Relaxed structures from a DFT study of an adlayer of iPr-dad on Al/Co-terminated CoAl(110)

They can include metastable forms and reference structures, such as a clean host or a free molecule. Learned potentials proposed many of the starting structures, and made any amorphous part.

A slab (Al56C32Co56H64N8), relaxed in rev-vdW-DF2 with the first 56 atoms held:
216
Lattice="13.9062 0 0 -4.6354 11.472 0 0 0 27.5" pbc="T T F"
Al 0 0 6
Al 6.953 0 6
Co 4.635 0.819 6
Co 11.589 0.819 6
Al 2.318 1.639 6
Al 9.271 1.639 6
Co 0 2.458 6
Co 6.953 2.458 6
Al 4.635 3.278 6
Al 11.589 3.278 6
Co 2.318 4.097 6
Co 9.271 4.097 6
Al 0 4.917 6
Al 6.953 4.917 6
Co -2.318 5.736 6
Co 4.635 5.736 6
Al 2.318 6.555 6
Al 9.271 6.555 6
Co 0 7.375 6
Co 6.953 7.375 6
Al -2.318 8.194 6
Al 4.635 8.194 6
Co 2.318 9.014 6
Co 9.271 9.014 6
Al 0 9.833 6
Al 6.953 9.833 6
Co -2.318 10.653 6
Co 4.635 10.653 6
Al 3.477 0 8.007
Al 10.43 0 8.007
Co 1.159 0.819 8.007
Co 8.112 0.819 8.007
Al 5.794 1.639 8.007
Al 12.747 1.639 8.007
Co 3.477 2.458 8.007
Co 10.43 2.458 8.007
Al 1.159 3.278 8.007
Al 8.112 3.278 8.007
Co -1.159 4.097 8.007
Co 5.794 4.097 8.007
Al 3.477 4.917 8.007
Al 10.43 4.917 8.007
Co 1.159 5.736 8.007
Co 8.112 5.736 8.007
Al -1.159 6.555 8.007
Al 5.794 6.555 8.007
Co 3.477 7.375 8.007
Co 10.43 7.375 8.007
Al 1.159 8.194 8.007
Al 8.112 8.194 8.007
Co -1.159 9.014 8.007
Co 5.794 9.014 8.007
Al -3.477 9.833 8.007
Al 3.477 9.833 8.007
Co 1.159 10.653 8.007
Co 8.112 10.653 8.007
Al 6.953 0.004 10.021
Co 4.611 0.826 9.996
Co 11.588 0.802 10.028
Al 2.296 1.612 9.983
Al 9.263 1.627 9.995
Co 0.006 2.44 10.016
Co 6.946 2.47 9.999
Al 4.656 3.32 9.965
Al 11.622 3.29 9.99
Co 2.329 4.11 9.995
Co 9.289 4.092 10.014
Al 0.006 4.913 10.025
Al 6.954 4.934 10.043
Co 4.603 5.749 10.046
Co 11.584 5.719 10.02
Al 9.256 6.523 10
Al 2.314 6.57 10.042
Co -0.014 7.384 9.991
Co 6.967 7.38 10.015
Al -2.291 8.215 9.993
Al 4.591 8.186 9.978
Co 2.308 9.03 10.018
Co 9.28 8.988 10.012
Al -0.009 9.832 10.032
Al 6.987 9.838 9.968
Co 4.634 10.654 10.021
Al -4.622 11.448 10.046
Co -2.295 10.651 10.05
Co 3.455 2.532 11.808
Co 5.763 9.054 11.827
Co 10.435 2.53 11.893
Co 10.415 7.411 11.875
Co 1.131 10.649 11.937
Co 8.153 0.941 12.03
Al 12.784 1.533 11.995
Al 5.782 1.59 11.995
Al 1.157 3.357 12.016
Al 8.045 3.351 12
Co 5.719 4.055 12.031
Co 1.166 5.763 11.961
Al -1.151 6.473 11.995
Al 5.853 6.564 12.004
Al 1.113 8.188 12.037
Al -3.518 9.884 12.049
Co 8.009 10.593 12.02
Al 10.353 0.003 12.147
Co 1.232 0.895 12.07
Co -1.228 4.03 12.115
Co 8.162 5.805 12.065
Co 3.539 7.428 12.055
Al 10.392 4.89 12.213
Al 8.13 8.199 12.189
Co -1.252 8.959 12.159
Al 3.405 9.877 12.155
Al -1.125 11.435 12.221
Al 3.474 5.037 12.357
C 4.242 2.672 13.614
N 2.552 0.874 13.714
N 9.39 0.934 13.713
C 2.845 2.269 13.668
C 11.427 2.388 13.697
C 9.884 7.042 13.723
C -2.592 7.328 13.679
C 5.305 8.494 13.679
N 3.871 8.674 13.702
N 7.645 9.409 13.685
C 6.219 9.632 13.676
C 9.979 2.243 13.771
N 4.575 4.05 13.75
N 9.429 5.677 13.781
H 11.952 1.447 13.988
N 12.19 3.558 13.961
H -1.977 6.459 14.028
N -2.051 8.606 13.953
H 4.957 1.989 14.111
H 5.703 7.629 14.206
H 5.901 10.523 14.233
H 2.176 2.923 14.252
H 9.443 2.995 14.336
H 6.714 1.004 14.391
H 0.659 4.839 14.356
H 9.288 7.708 14.351
H 1.94 10.33 14.376
H 6.571 5.75 14.49
H 1.14 8.769 14.512
H 13.654 0.152 14.644
H -0.131 2.379 14.592
H 7.67 3.854 14.724
H 3.926 10.852 14.736
H 0.042 7.114 14.844
H 4.938 6.343 14.866
H 9.333 9.305 14.892
H 0.038 11.269 14.92
C 8.723 0.437 14.961
C -0.702 3.248 14.999
H 2.618 6.607 15.003
C 1.895 9.412 14.981
C 8.291 9.647 15.001
H -2.507 10.803 14.975
C 2.554 0.331 15.097
C 5.113 4.289 15.112
C 3.224 8.687 15.056
C 9.057 5.45 15.224
C 5.72 5.656 15.182
H -0.743 9.545 15.236
H 12.018 0.106 15.328
C 7.357 1.035 15.281
H 5.874 3.51 15.285
C 0.291 4.359 15.282
C -1.417 8.693 15.294
C 8.369 11.108 15.363
H 8.431 6.319 15.484
H 7.428 2.066 15.636
C 8.267 4.211 15.575
C 3.983 0.238 15.651
H 11.005 4.726 15.71
C 2.982 7.341 15.741
C -0.581 7.474 15.675
H 3.913 9.262 15.706
H 0.772 1.405 15.77
H 1.148 3.947 15.833
H 7.413 7.816 15.829
H 4.365 1.233 15.918
H 8.926 3.411 15.93
H -0.158 5.124 15.921
H 3.184 4.76 16.032
H -1.219 6.649 16.007
H 1.54 9.661 15.993
H 6.88 0.447 16.079
C 1.751 1.115 16.134
C 10.296 5.462 16.109
H 10.786 6.434 16.127
C 7.6 8.858 16.118
C 9.565 0.533 16.238
H 11.757 2.114 16.21
H 3.708 3.077 16.247
C 4.053 4.113 16.202
H 6.03 5.931 16.201
H 3.873 6.957 16.242
H 5.867 11.444 16.188
C 12.58 2.824 16.341
H 7.588 4.434 16.409
H 6.627 9.307 16.376
H -2.953 9.869 16.407
H 8.754 11.233 16.385
H 9.797 1.577 16.494
H 2.278 2.019 16.459
H 2.211 7.457 16.517
H 0.078 7.728 16.518
H -3.178 8.128 16.483
C -2.417 8.917 16.451
H -0.636 11.111 16.576
H 12.203 3.695 16.891
H 1.613 0.493 17.034
H -0.566 2.348 16.977
H 8.224 8.862 17.026
H 8.983 0.117 17.076
H 10.029 5.195 17.144
H 4.486 4.36 17.184
H -1.875 8.882 17.41

A slab (Al56C32Co56H64N8), relaxed in rev-vdW-DF2 with the first 56 atoms held:
216
Lattice="13.9062 0 0 -4.6354 11.472 0 0 0 27.5" pbc="T T F"
Al 0 0 6
Al 6.953 0 6
Co 4.635 0.819 6
Co 11.589 0.819 6
Al 2.318 1.639 6
Al 9.271 1.639 6
Co 0 2.458 6
Co 6.953 2.458 6
Al 4.635 3.278 6
Al 11.589 3.278 6
Co 2.318 4.097 6
Co 9.271 4.097 6
Al 0 4.917 6
Al 6.953 4.917 6
Co -2.318 5.736 6
Co 4.635 5.736 6
Al 2.318 6.555 6
Al 9.271 6.555 6
Co 0 7.375 6
Co 6.953 7.375 6
Al -2.318 8.194 6
Al 4.635 8.194 6
Co 2.318 9.014 6
Co 9.271 9.014 6
Al 0 9.833 6
Al 6.953 9.833 6
Co -2.318 10.653 6
Co 4.635 10.653 6
Al 3.477 0 8.007
Al 10.43 0 8.007
Co 1.159 0.819 8.007
Co 8.112 0.819 8.007
Al 5.794 1.639 8.007
Al 12.747 1.639 8.007
Co 3.477 2.458 8.007
Co 10.43 2.458 8.007
Al 1.159 3.278 8.007
Al 8.112 3.278 8.007
Co -1.159 4.097 8.007
Co 5.794 4.097 8.007
Al 3.477 4.917 8.007
Al 10.43 4.917 8.007
Co 1.159 5.736 8.007
Co 8.112 5.736 8.007
Al -1.159 6.555 8.007
Al 5.794 6.555 8.007
Co 3.477 7.375 8.007
Co 10.43 7.375 8.007
Al 1.159 8.194 8.007
Al 8.112 8.194 8.007
Co -1.159 9.014 8.007
Co 5.794 9.014 8.007
Al -3.477 9.833 8.007
Al 3.477 9.833 8.007
Co 1.159 10.653 8.007
Co 8.112 10.653 8.007
Al 6.97 0.028 9.971
Co 4.651 0.839 10.017
Co 11.568 0.822 10.005
Al 2.318 1.622 10.023
Al 9.261 1.649 10.012
Co -0.014 2.455 9.993
Co 6.929 2.458 10.001
Al 4.627 3.28 10.012
Al 11.593 3.286 10.034
Co 2.294 4.094 9.999
Co 9.289 4.129 10.016
Al -0.005 4.908 10.036
Al 6.971 4.923 10.014
Co 11.577 5.719 10.03
Co 4.667 5.753 9.993
Al 2.342 6.563 10.018
Al 9.269 6.558 10.018
Co 0.036 7.354 10.04
Co 6.936 7.362 10.011
Al -2.303 8.211 10.048
Al 4.615 8.186 9.967
Co 2.301 8.993 10.001
Co 9.293 9.034 10.027
Al -0.027 9.803 9.978
Al 6.974 9.87 9.975
Co -2.319 10.622 10.009
Co 4.651 10.686 10.004
Al 9.248 11.45 10.008
Co 5.766 9.061 11.836
Co 1.181 10.601 11.833
Co 1.103 0.614 11.927
Co 10.423 2.466 11.919
Al 8.127 3.251 11.949
Co 5.819 4.125 11.929
Al 3.523 4.936 11.927
Al 8.062 8.222 11.947
Al 3.473 0.04 11.992
Co 8.038 0.778 12.017
Al 12.714 1.624 12.013
Co 3.487 2.465 11.996
Al 1.117 3.064 12.041
Co 1.197 5.712 11.991
Al -1.189 6.605 12.009
Co 10.437 7.387 11.975
Co 3.531 7.473 12.003
Co -1.092 9.084 12.044
Al 3.474 9.853 11.958
Co 8.042 10.614 12.044
Co -1.072 4.143 12.145
Co 8.124 5.839 12.057
Al 5.745 1.691 12.221
Al 5.781 6.553 12.217
Al 10.384 0.094 12.299
Al 10.421 4.867 12.274
Al 1.164 8.136 12.303
Al -3.578 9.727 12.8
N 2.304 3.342 13.53
C 2.071 4.79 13.57
C 0.425 10.447 13.649
N 6.775 0.794 13.664
N 9.031 5.304 13.749
N 4.78 7.431 13.733
C 5.073 8.837 13.692
C 6.467 9.265 13.68
N 6.807 10.657 13.736
C 1.823 10.871 13.701
C 8.867 6.685 13.838
N 0.081 9.065 13.795
H 6.381 4.075 13.929
N -0.406 4.485 13.889
C 0.734 5.306 13.861
C 10.091 7.522 13.944
H 2.841 5.341 14.126
H -0.286 11.14 14.127
H 7.181 8.623 14.222
H 4.374 9.494 14.243
H 2.496 10.23 14.297
H 1.755 0.811 14.403
H -0.347 0.938 14.411
H 11.105 3.381 14.499
H 10.879 6.946 14.464
H 8.018 7.02 14.453
N 9.953 8.861 14.483
H 3.498 1.071 14.632
H 8.708 3.474 14.587
H 0.746 6.138 14.557
H 9.339 1.153 14.665
H 11.921 1.58 14.742
H 7.255 2.46 14.704
H 2.264 7.382 14.681
C 8.371 4.499 14.813
C 6.847 4.591 14.805
H 6.542 5.639 14.761
H -1.091 6.752 14.764
C 7.203 1.403 14.943
C 2.347 2.84 14.926
H -1.667 9.249 14.919
C 2.505 1.349 15.009
H 4.323 5.846 14.963
C 7.454 10.957 15.041
C 12.682 0.861 15.072
C 4.36 6.939 15.072
C -0.648 8.872 15.095
H 8.254 10.209 15.12
H -0.457 2.867 15.154
H 4.384 3.522 15.203
C -0.807 3.902 15.191
C 11.598 3.902 15.338
H 11.254 4.943 15.326
C 8.563 0.942 15.417
H 1.382 3.09 15.381
C -0.726 7.438 15.542
C 2.992 7.462 15.499
H 3.925 11.333 15.622
H 5.167 1.392 15.741
H 6.427 4.153 15.724
C 3.438 3.517 15.764
H 3.055 8.525 15.783
H 0.257 7.111 15.903
H 6.401 7.23 15.875
H 3.178 4.547 16.04
C 10.086 8.861 15.958
H 2.416 1.044 16.06
H 12.983 1.128 16.098
C 6.196 1.233 16.08
H -2.524 10.589 16.103
C 5.356 7.254 16.201
H -2.99 8.172 16.196
H 5.829 9.978 16.156
H -0.163 10.733 16.176
H 11.294 3.43 16.286
C 8.809 4.846 16.259
H 9.736 5.423 16.305
H 1.057 9.443 16.33
C -0.021 9.652 16.257
C 6.523 10.821 16.251
H 10.582 0.265 16.405
H 8.826 1.451 16.36
H 0.845 4.834 16.355
H 2.62 6.916 16.382
H 8.623 7.291 16.36
H -1.409 7.357 16.399
H -4.223 10.964 16.422
H 6.275 0.236 16.534
C -0.195 4.503 16.473
H 5.166 8.246 16.631
C -3.441 10.208 16.555
H 3.59 2.961 16.702
C 8.891 8.281 16.729
H 8.002 8.917 16.679
H 8.959 3.919 16.832
H 8.028 5.421 16.775
H 6.411 1.971 16.87
H -0.783 5.345 16.855
H 5.237 6.519 17.013
H -0.207 3.72 17.248
H -0.49 9.332 17.2
H 7.127 10.665 17.158
H -3.264 10.095 17.637
H 9.165 8.167 17.792

A slab (Al56C40Co56H80N10), relaxed in rev-vdW-DF2 with the first 56 atoms held:
242
Lattice="13.9062 0 0 -4.6354 11.472 0 0 0 27.5" pbc="T T F"
Al 0 0 6
Al 6.953 0 6
Co 4.635 0.819 6
Co 11.589 0.819 6
Al 2.318 1.639 6
Al 9.271 1.639 6
Co 0 2.458 6
Co 6.953 2.458 6
Al 4.635 3.278 6
Al 11.589 3.278 6
Co 2.318 4.097 6
Co 9.271 4.097 6
Al 0 4.917 6
Al 6.953 4.917 6
Co -2.318 5.736 6
Co 4.635 5.736 6
Al 2.318 6.555 6
Al 9.271 6.555 6
Co 0 7.375 6
Co 6.953 7.375 6
Al -2.318 8.194 6
Al 4.635 8.194 6
Co 2.318 9.014 6
Co 9.271 9.014 6
Al 0 9.833 6
Al 6.953 9.833 6
Co -2.318 10.653 6
Co 4.635 10.653 6
Al 3.477 0 8.007
Al 10.43 0 8.007
Co 1.159 0.819 8.007
Co 8.112 0.819 8.007
Al 5.794 1.639 8.007
Al 12.747 1.639 8.007
Co 3.477 2.458 8.007
Co 10.43 2.458 8.007
Al 1.159 3.278 8.007
Al 8.112 3.278 8.007
Co -1.159 4.097 8.007
Co 5.794 4.097 8.007
Al 3.477 4.917 8.007
Al 10.43 4.917 8.007
Co 1.159 5.736 8.007
Co 8.112 5.736 8.007
Al -1.159 6.555 8.007
Al 5.794 6.555 8.007
Co 3.477 7.375 8.007
Co 10.43 7.375 8.007
Al 1.159 8.194 8.007
Al 8.112 8.194 8.007
Co -1.159 9.014 8.007
Co 5.794 9.014 8.007
Al -3.477 9.833 8.007
Al 3.477 9.833 8.007
Co 1.159 10.653 8.007
Co 8.112 10.653 8.007
Al -0.002 0.014 10.014
Co 4.652 0.83 10.004
Co 11.573 0.84 10.015
Al 2.322 1.645 10.02
Al 9.258 1.642 10.033
Co 0.003 2.491 10.047
Al 4.621 3.265 9.996
Co 2.295 4.087 10.029
Co 9.242 4.098 10.044
Al -0.012 4.911 10.026
Al 6.962 4.933 10.012
Co 4.668 5.743 10.015
Co 11.582 5.714 10.018
Al 9.238 6.539 10.017
Al 2.363 6.576 9.979
Co 0.008 7.375 9.994
Co 6.921 7.372 10.002
Al -2.326 8.193 9.994
Al 4.629 8.179 9.985
Co 2.33 8.995 9.997
Co 9.265 9.028 9.975
Al 0.006 9.821 9.992
Al 6.968 9.852 9.968
Co -2.31 10.639 9.984
Co 4.655 10.656 9.998
Al 2.32 11.467 9.988
Co 6.95 2.453 10.064
Al 11.58 3.288 10.073
Co 1.244 5.796 11.849
Co 1.15 0.853 11.93
Co 5.749 4.142 11.92
Co 10.374 7.379 11.91
Co -1.163 9.034 11.934
Co 5.842 8.978 11.87
Co 1.158 10.65 11.888
Co 8.128 0.752 12
Al 12.747 1.643 12.027
Co 10.376 2.379 12.013
Co 3.489 2.518 12.014
Al 3.481 4.987 11.998
Al -1.246 6.64 11.992
Co 3.584 7.455 12.048
Al 8.105 8.111 11.98
Al -3.482 9.833 12.021
Al 3.495 9.882 12.004
Co 8.096 10.555 11.969
Al -1.167 11.47 11.974
Al 10.363 4.936 12.075
Co 7.984 5.671 12.085
Al 1.209 8.224 12.105
Al 5.799 1.571 12.198
Al 8.094 3.236 12.215
Co -1.118 4.231 12.162
Al 5.866 11.47 12.168
Al 1.195 3.308 12.316
Al 5.758 6.592 12.689
C 0.527 6.458 13.534
N -0.179 7.788 13.509
N 4.669 2.341 13.665
N 9.129 2.455 13.717
C 5.001 3.754 13.746
C -0.444 5.335 13.743
C 5.06 9.064 13.688
C 6.501 9.297 13.741
N 7.034 10.626 13.691
C 6.407 4.171 13.792
C 8.686 1.056 13.925
N 0.042 4.026 13.853
N 6.857 5.544 13.938
N 4.561 7.725 13.869
H 4.417 9.849 14.142
H 9.535 0.423 14.248
H 7.087 3.443 14.261
H 4.274 4.373 14.281
H 1.289 6.488 14.327
H 7.089 8.57 14.313
H -0.236 10.291 14.329
H -4.046 10.77 14.269
H 2.862 0.017 14.431
H 11.838 2.526 14.393
H 9.013 7.212 14.449
H 2.121 1.602 14.476
H -1.244 5.584 14.457
H 10.058 4.087 14.624
H -2.506 8.957 14.602
H 2.924 5.732 14.703
H 12.623 0.631 14.771
C 4.28 1.605 14.934
C 9.823 3.04 14.907
C -0.485 8.246 14.896
C 7.81 11.03 14.912
H 4.976 0.749 14.964
C 7.674 0.834 14.992
C 2.881 0.979 14.964
H 10.828 1.214 15.036
H 6.776 1.475 14.953
H -2.422 7.238 15.022
H 2.892 8.25 15.024
C 11.088 2.263 15.146
H 2.202 3.459 15.082
H 8.399 4.862 15.108
H 9.193 9.327 15.083
C 0.115 9.618 15.127
H 1.213 9.597 15.06
C 9.199 10.423 15.078
H -0.224 2.419 15.204
C 7.67 5.67 15.196
C 3.82 7.651 15.159
C -1.973 8.223 15.223
C 0.026 3.49 15.254
C 8.489 6.932 15.379
C 3.426 6.245 15.535
H 0.019 7.528 15.573
H 7.881 7.772 15.742
C 1.433 3.631 15.842
H 4.3 5.657 15.843
H 11.977 4.36 15.895
H 2.567 0.762 15.999
H -4.273 10.774 16.029
N 3.231 11.466 15.952
H 7.964 3.138 16.125
H -0.185 10.025 16.105
H 5.952 11.039 16.12
C 4.566 2.433 16.188
H 11.481 2.378 16.163
H 5.624 2.716 16.234
C 9.045 3.007 16.232
H 3.966 3.348 16.25
C -0.898 4.226 16.237
H 1.575 4.639 16.247
H 9.248 6.75 16.159
H 5.693 8.013 16.19
C 7.02 10.793 16.208
C 4.636 8.286 16.293
H -2.137 8.475 16.284
H 4.558 9.378 16.288
H 6.235 4.523 16.397
H 2.734 6.287 16.39
H -0.488 5.221 16.471
C 6.851 5.427 16.467
H 7.096 9.741 16.524
H 5.869 0.142 16.665
H 9.217 2.053 16.743
H 1.576 2.91 16.661
H 6.194 6.273 16.689
H 9.415 3.812 16.887
H 2.098 9.207 16.96
C 2.248 11.396 17.046
H 7.453 11.406 17.014
H 4.349 1.831 17.083
H -0.925 3.655 17.179
H 7.534 5.308 17.323
H 4.283 7.921 17.269
C 2.236 10.01 17.694
H 7.105 1.985 17.796
H 9.568 9.339 17.78
C 7.207 0.95 18.142
H 10.705 5.059 18.125
H -1.073 11.468 18.112
H 3.184 9.831 18.223
N -2.944 10.719 18.266
H 1.419 9.948 18.429
H 8.237 0.804 18.505
C -3.501 9.584 18.455
H 1.931 1.779 18.667
H -1.715 5.601 18.938
C -1.79 11.292 18.94
H 6.523 0.808 18.995
C 11.178 5.201 19.105
N 10.105 7.352 19.129
C -3.232 8.468 19.388
C 2.424 1.202 19.461
H 11.265 4.224 19.603
H -0.699 9.531 19.669
H 3.299 1.763 19.819
C 10.365 6.18 19.961
C -1.036 10.515 20.024
H 9.371 5.726 20.131
H 1.714 1.091 20.295
H -2.579 8.618 20.256
H -0.141 11.087 20.313
H -1.647 10.38 20.93
H -1.837 6.768 21.208
C 11.031 6.415 21.317
H 11.065 5.469 21.876
H 10.477 7.147 21.923

A slab (Al56C40Co56H80N10), relaxed in rev-vdW-DF2 with the first 56 atoms held:
242
Lattice="13.9062 0 0 -4.6354 11.472 0 0 0 27.5" pbc="T T F"
Al 0 0 6
Al 6.953 0 6
Co 4.635 0.819 6
Co 11.589 0.819 6
Al 2.318 1.639 6
Al 9.271 1.639 6
Co 0 2.458 6
Co 6.953 2.458 6
Al 4.635 3.278 6
Al 11.589 3.278 6
Co 2.318 4.097 6
Co 9.271 4.097 6
Al 0 4.917 6
Al 6.953 4.917 6
Co -2.318 5.736 6
Co 4.635 5.736 6
Al 2.318 6.555 6
Al 9.271 6.555 6
Co 0 7.375 6
Co 6.953 7.375 6
Al -2.318 8.194 6
Al 4.635 8.194 6
Co 2.318 9.014 6
Co 9.271 9.014 6
Al 0 9.833 6
Al 6.953 9.833 6
Co -2.318 10.653 6
Co 4.635 10.653 6
Al 3.477 0 8.007
Al 10.43 0 8.007
Co 1.159 0.819 8.007
Co 8.112 0.819 8.007
Al 5.794 1.639 8.007
Al 12.747 1.639 8.007
Co 3.477 2.458 8.007
Co 10.43 2.458 8.007
Al 1.159 3.278 8.007
Al 8.112 3.278 8.007
Co -1.159 4.097 8.007
Co 5.794 4.097 8.007
Al 3.477 4.917 8.007
Al 10.43 4.917 8.007
Co 1.159 5.736 8.007
Co 8.112 5.736 8.007
Al -1.159 6.555 8.007
Al 5.794 6.555 8.007
Co 3.477 7.375 8.007
Co 10.43 7.375 8.007
Al 1.159 8.194 8.007
Al 8.112 8.194 8.007
Co -1.159 9.014 8.007
Co 5.794 9.014 8.007
Al -3.477 9.833 8.007
Al 3.477 9.833 8.007
Co 1.159 10.653 8.007
Co 8.112 10.653 8.007
Al 13.875 0.008 9.989
Co 4.619 0.781 10.015
Co 11.555 0.859 10.017
Al 2.315 1.632 10.009
Al 9.271 1.661 10.001
Co -0.006 2.463 10.01
Co 6.995 2.465 9.997
Al 4.655 3.273 9.972
Co 2.326 4.094 9.989
Co -2.27 5.746 10.029
Co 4.678 5.732 10.015
Al 2.333 6.53 10.029
Al 9.255 6.551 9.967
Co 0.005 7.337 10.037
Co 6.932 7.395 10.03
Al -2.271 8.214 10.013
Al 4.619 8.184 9.957
Co 2.295 8.994 10.001
Co 9.246 8.994 9.977
Al 6.945 9.883 9.958
Co -2.316 10.645 10.032
Co 4.624 10.685 9.984
Al 2.294 11.452 9.99
Al 11.601 3.296 10.06
Co 9.26 4.115 10.052
Al 0.005 4.895 10.093
Al 6.983 4.938 10.056
Al -0.029 9.798 10.084
Co 10.46 7.362 11.828
Co 5.747 9.102 11.836
Co 8.162 0.788 11.922
Al 5.822 1.612 11.892
Co 3.52 2.491 11.923
Co 5.769 4.088 11.908
Al -3.591 9.796 11.93
Co 8.059 10.683 11.909
Co 1.085 0.82 11.958
Al 12.695 1.679 12.04
Co 10.383 2.397 11.985
Al 1.219 3.225 11.994
Al 10.538 4.904 12.006
Al 3.486 4.955 11.995
Co 8.262 5.897 12.038
Co 3.548 7.445 11.977
Al 1.227 8.104 11.995
Al 3.461 9.897 11.967
Al 3.41 0.026 12.062
Co 1.173 5.657 12.119
Al 7.982 8.294 12.08
Co 1.111 10.54 12.076
Al 5.794 6.492 12.217
Al -1.055 6.568 12.18
Al 8.116 3.581 12.346
Co -1.332 9.013 12.332
Co -0.985 4.119 12.453
Al 5.809 11.468 12.455
C 7.205 1.471 13.524
N 6.532 2.797 13.463
H 1.398 1.177 13.557
N 9.274 2.651 13.613
H 3.941 3.132 13.602
N 8.533 7.247 13.635
C 9.862 7.779 13.645
C 4.882 8.767 13.617
H 0.733 9.784 13.572
C 8.619 1.402 13.742
C 11.007 6.918 13.662
N 4.676 7.361 13.678
C 6.222 9.312 13.714
N -1.595 7.491 13.821
N -1.17 10.762 13.871
C 0.244 10.751 14.012
H -3.984 10.906 13.992
H 6.618 0.756 14.091
H 4.4 1.401 14.062
H 2.117 3.467 14.137
C 0.875 5.207 14.09
H 10.889 5.92 14.126
H 4.102 9.38 14.111
N -0.353 4.397 14.247
H 6.936 8.624 14.155
H 9.989 8.748 14.162
N 6.395 10.668 14.168
C 1.256 0.299 14.301
H 2.2 7.657 14.299
C 4.34 2.434 14.403
H 9.001 0.707 14.493
H 11.951 2.592 14.499
H 5.86 5.064 14.6
H 0.776 6.18 14.588
C 5.73 2.92 14.715
H 10.182 4.093 14.733
H 10.941 1.183 14.799
C 1.934 4.369 14.768
H 8.178 4.88 14.83
H 6.898 6.936 14.848
C 9.896 3.045 14.878
H 3.867 5.888 14.88
H 0.665 8.389 14.886
C -2.047 11.394 14.913
H 0.646 0.812 15.044
C 4.081 6.955 14.982
C 7.985 6.992 14.989
C 11.123 2.211 15.104
H 2.045 10.652 15.131
H 3.102 0.843 15.185
C 2.781 7.671 15.231
C 0.993 11.008 15.224
H 3.667 2.547 15.262
C -1.186 7.364 15.259
H 6.155 2.206 15.439
C 5.702 4.283 15.357
H -0.827 6.337 15.365
C 8.448 5.675 15.529
C -0.114 8.333 15.641
H 2.918 8.713 15.556
H 8.489 9.049 15.606
H -0.584 1.892 15.747
C -0.484 4.08 15.74
H 9.533 5.681 15.664
C 6.425 10.54 15.683
H 4.721 4.428 15.816
H 11.357 4.85 15.838
H -0.543 9.321 15.765
H 6.57 9.468 15.8
H 7.944 3.239 15.882
N 2.501 4.26 15.908
H 4.235 10.448 15.864
H 8.49 11.218 15.861
H 1.048 2.543 16.023
H 2.217 7.167 16.016
C 8.334 8.056 16.037
H -2.859 8.473 16.027
C 8.959 2.905 16.088
H 6.454 4.382 16.143
H 0.265 4.751 16.147
H 5.458 8.207 16.09
H 11.386 2.204 16.158
C -0.017 2.696 16.208
C 4.979 7.231 16.203
N 5.222 0.059 16.339
H 10.874 6.733 16.27
C -2.322 7.558 16.252
H -3.255 10.118 16.254
C -2.398 10.801 16.295
H 8.887 1.863 16.414
H 5.748 6.476 16.385
C 5.111 10.804 16.422
C -1.755 4.512 16.503
H 8.004 5.486 16.518
C 7.59 11.139 16.477
H 9.241 7.785 16.581
H 0.338 8.055 16.601
H 9.612 0.39 16.658
H 7.533 8.114 16.787
H -1.561 10.34 16.821
H 1.923 0.191 16.909
H 12.002 0.645 16.91
H 9.355 3.486 16.934
H 7.23 0.151 16.996
H 11.747 3.714 17.135
H 3.344 5.741 17.065
H 4.363 7.304 17.112
C 2.594 4.948 17.189
H -1.513 5.345 17.175
H 0.814 6.284 17.196
H -0.17 2.62 17.3
H -1.904 7.655 17.267
H 7.823 10.468 17.32
C 6.204 0.109 17.42
H 5.126 10.263 17.385
H 6.082 2.272 17.666
H 1.735 9.423 17.701
H 4.127 3.522 17.804
C 1.362 5.596 17.85
C 3.185 3.935 18.183
H 0.66 4.836 18.222
C 5.98 1.358 18.269
H 2.485 3.097 18.331
C 1.475 10.318 18.284
H 4.967 1.346 18.699
H 1.709 6.176 18.721
H 0.449 10.193 18.667
H 6.711 1.408 19.091
H 2.161 10.384 19.143
H 3.373 4.406 19.16
